Relaxed crystal structures

KAgZn2F6 (P4/mmm), relaxed in r2SCAN:
{"group": "P4/mmm", "cell": {"a": 4.016, "c": 8.026}, "sites": [["K", "1a", 0, 0, 0], ["Ag", "1b", 0, 0, 0.5], ["Zn", "2h", 0.5, 0.5, 0.2528], ["F", "1c", 0.5, 0.5, 0], ["F", "1d", 0.5, 0.5, 0.5], ["F", "4i", 0, 0.5, 0.2547]]}

AgHg2GaF6 (P-1), relaxed in r2SCAN:
{"group": "P-1", "cell": {"a": 5.159, "b": 5.617, "c": 6.14, "alpha": 80.81, "beta": 123.24, "gamma": 89.38}, "sites": [["Ga", "1a", 0, 0, 0], ["Ag", "1e", 0.5, 0.5, 0], ["Hg", "2i", 0.1416, 0.3429, 0.454], ["F", "2i", 0.282, 0.2264, 0.1807], ["F", "2i", 0.1417, -0.0146, 0.7785], ["F", "2i", 0.6933, 0.2656, 0.7568]]}

TlAgPb2F6 (P3m1), relaxed in r2SCAN:
{"group": "P3m1", "cell": {"a": 4.152, "c": 11.845}, "sites": [["Pb", "1b", "1/3", "2/3", 0.11], ["Ag", "1c", "2/3", "1/3", 0.3659], ["Pb", "1b", "1/3", "2/3", 0.5596], ["Tl", "1c", "2/3", "1/3", 0.8486], ["F", "1a", 0, 0, 0.0221], ["F", "1c", "2/3", "1/3", 0.1646], ["F", "1b", "1/3", "2/3", 0.3083], ["F", "1a", 0, 0, 0.4738], ["F", "1c", "2/3", "1/3", 0.6196], ["F", "1b", "1/3", "2/3", 0.7578]]}

TlAgPb2F6 (P3m1), relaxed in PBEsol:
{"group": "P3m1", "cell": {"a": 4.138, "c": 23.487}, "sites": [["Pb", "1b", "1/3", "2/3", 0.0443], ["Ag", "1c", "2/3", "1/3", 0.1732], ["Pb", "1b", "1/3", "2/3", 0.268], ["Pb", "1c", "2/3", "1/3", 0.4157], ["Ag", "1a", 0, 0, 0.5449], ["Pb", "1c", "2/3", "1/3", 0.6404], ["Tl", "1a", 0, 0, 0.7855], ["Tl", "1c", "2/3", "1/3", 0.9142], ["F", "1a", 0, 0, 0.0011], ["F", "1c", "2/3", "1/3", 0.0723], ["F", "1b", "1/3", "2/3", 0.1448], ["F", "1a", 0, 0, 0.2257], ["F", "1c", "2/3", "1/3", 0.2984], ["F", "1b", "1/3", "2/3", 0.369], ["F", "1a", 0, 0, 0.4417], ["F", "1c", "2/3", "1/3", 0.518], ["F", "1b", "1/3", "2/3", 0.5978], ["F", "1a", 0, 0, 0.6709], ["F", "1c", "2/3", "1/3", 0.7412], ["F", "1b", "1/3", "2/3", 0.8718]]}

TlAgPb2F6 (P-3m1), relaxed in PBEsol:
{"group": "P-3m1", "cell": {"a": 4.127, "c": 12.019}, "sites": [["Ag", "1a", 0, 0, 0], ["Tl", "1b", 0, 0, 0.5], ["Pb", "2d", "1/3", "2/3", 0.2585], ["F", "2d", "1/3", "2/3", 0.0765], ["F", "2c", 0, 0, 0.2207], ["F", "2d", "2/3", "1/3", 0.3765]]}

Tl2AgGaF6 (R3), relaxed in r2SCAN:
{"group": "R3", "cell": {"a": 6.385, "c": 14.128}, "sites": [["Ga", "3a", 0, 0, 0], ["Tl", "3a", 0, 0, 0.2473], ["Tl", "3a", 0, 0, 0.4984], ["Ag", "3a", 0, 0, 0.7674], ["F", "9b", 0.2469, 0.0066, 0.0782], ["F", "9b", -0.2193, 0.0336, 0.9195]]}
